Relaxed structures from a DFT study of Hf(NH)Cl adsorbed on Hf/N-terminated HfN(100)

They can include metastable forms and reference structures, such as a clean host or a free molecule. Learned potentials proposed many of the starting structures, and made any amorphous part.

A slab (ClHHf41N41), relaxed in rev-vdW-DF2 with the first 40 atoms held:
84
Lattice="10.1277 0 0 0 10.1277 0 0 0 25" pbc="T T F"
N 0.01 0 6
Hf 5.074 0 6
N 3.048 1.013 6
Hf 8.112 1.013 6
Hf 1.023 2.026 6
N 6.087 2.026 6
Hf 4.061 3.038 6
N 9.125 3.038 6
N 2.035 4.051 6
Hf 7.099 4.051 6
Hf 0.01 5.064 6
N 5.074 5.064 6
Hf 3.048 6.077 6
N 8.112 6.077 6
N 1.023 7.089 6
Hf 6.087 7.089 6
N 4.061 8.102 6
Hf 9.125 8.102 6
Hf 2.035 9.115 6
N 7.099 9.115 6
Hf 0.01 0 8.265
N 5.074 0 8.265
Hf 3.048 1.013 8.265
N 8.112 1.013 8.265
N 1.023 2.026 8.265
Hf 6.087 2.026 8.265
N 4.061 3.038 8.265
Hf 9.125 3.038 8.265
Hf 2.035 4.051 8.265
N 7.099 4.051 8.265
N 0.01 5.064 8.265
Hf 5.074 5.064 8.265
N 3.048 6.077 8.265
Hf 8.112 6.077 8.265
Hf 1.023 7.089 8.265
N 6.087 7.089 8.265
Hf 4.061 8.102 8.265
N 9.125 8.102 8.265
N 2.035 9.115 8.265
Hf 7.099 9.115 8.265
Hf 5.104 0.015 10.517
Hf 0.995 2.018 10.524
Hf 4.082 3.026 10.522
Hf 7.103 4.019 10.519
Hf 0 5.05 10.525
Hf 3.05 6.075 10.509
Hf 6.099 7.102 10.523
Hf 9.115 8.13 10.525
Hf 2.017 9.127 10.529
N 0.002 0.005 10.554
N 3.05 1.013 10.556
Hf 8.106 1.017 10.637
N 6.085 2.026 10.577
N 9.12 3.035 10.564
N 2.039 4.046 10.557
N 5.079 5.065 10.559
N 8.113 6.073 10.562
N 1.02 7.086 10.554
N 4.059 8.111 10.559
N 7.101 9.121 10.563
Hf 3.039 1.008 12.696
Hf 2.053 4.056 12.701
Hf 5.073 5.086 12.701
Hf 8.115 6.079 12.703
Hf 1.023 7.079 12.701
Hf 4.042 8.097 12.699
N 1.045 2.04 12.8
N 4.043 3.051 12.842
Hf 9.169 3.105 12.803
N 7.094 4.081 12.768
N 3.047 6.076 12.841
N 9.134 8.08 12.801
Hf 7.07 9.041 12.802
N 2.068 9.099 12.827
Hf 0.079 10.091 12.801
N 5.047 10.11 12.765
N 8.106 1.016 12.85
Hf 6.017 2.062 12.946
N 0.018 5.079 12.862
N 6.078 7.075 12.86
Hf 8.097 1.019 14.915
N 6.327 1.899 15.053
Cl 0.159 10.051 15.501
H 5.645 2.226 15.74

A slab (ClHHf41N41), relaxed in rev-vdW-DF2 with the first 40 atoms held:
84
Lattice="10.1277 0 0 0 10.1277 0 0 0 25" pbc="T T F"
N 0.01 0 6
Hf 5.074 0 6
N 3.048 1.013 6
Hf 8.112 1.013 6
Hf 1.023 2.026 6
N 6.087 2.026 6
Hf 4.061 3.038 6
N 9.125 3.038 6
N 2.035 4.051 6
Hf 7.099 4.051 6
Hf 0.01 5.064 6
N 5.074 5.064 6
Hf 3.048 6.077 6
N 8.112 6.077 6
N 1.023 7.089 6
Hf 6.087 7.089 6
N 4.061 8.102 6
Hf 9.125 8.102 6
Hf 2.035 9.115 6
N 7.099 9.115 6
Hf 0.01 0 8.265
N 5.074 0 8.265
Hf 3.048 1.013 8.265
N 8.112 1.013 8.265
N 1.023 2.026 8.265
Hf 6.087 2.026 8.265
N 4.061 3.038 8.265
Hf 9.125 3.038 8.265
Hf 2.035 4.051 8.265
N 7.099 4.051 8.265
N 0.01 5.064 8.265
Hf 5.074 5.064 8.265
N 3.048 6.077 8.265
Hf 8.112 6.077 8.265
Hf 1.023 7.089 8.265
N 6.087 7.089 8.265
Hf 4.061 8.102 8.265
N 9.125 8.102 8.265
N 2.035 9.115 8.265
Hf 7.099 9.115 8.265
Hf 8.127 0.982 10.517
Hf 1.01 2.005 10.522
Hf 4.06 3.037 10.509
Hf 7.112 4.07 10.529
Hf 0.003 5.092 10.524
Hf 3.034 6.087 10.525
Hf 6.115 7.099 10.524
Hf 2.003 9.111 10.519
Hf 5.086 10.116 10.523
N 0.01 0.002 10.577
N 3.049 1.008 10.56
N 6.095 2.028 10.559
N 9.125 3.037 10.556
N 2.031 4.047 10.557
N 5.071 5.067 10.554
N 8.117 6.085 10.554
N 1.02 7.094 10.564
N 4.058 8.101 10.562
Hf 9.129 8.108 10.637
N 7.106 9.113 10.563
Hf 3.071 1.013 12.701
Hf 6.082 2.045 12.699
Hf 9.12 3.048 12.696
Hf 2.041 4.033 12.701
Hf 5.063 5.064 12.701
Hf 4.064 8.1 12.703
N 8.095 1.04 12.765
N 1.035 2.043 12.841
N 4.061 3.04 12.84
N 7.083 4.019 12.826
N 0.024 5.042 12.799
Hf 8.075 6.008 12.801
Hf 1.09 7.045 12.803
N 6.065 7.081 12.801
N 9.128 8.109 12.85
N 2.066 9.121 12.768
Hf 7.026 9.145 12.802
N 5.06 0.008 12.86
Hf 0.046 0.07 12.945
N 3.064 6.069 12.862
Hf 9.132 8.117 14.914
N 10.011 9.887 15.052
Cl 8.039 5.924 15.498
H 0.204 0.444 15.74
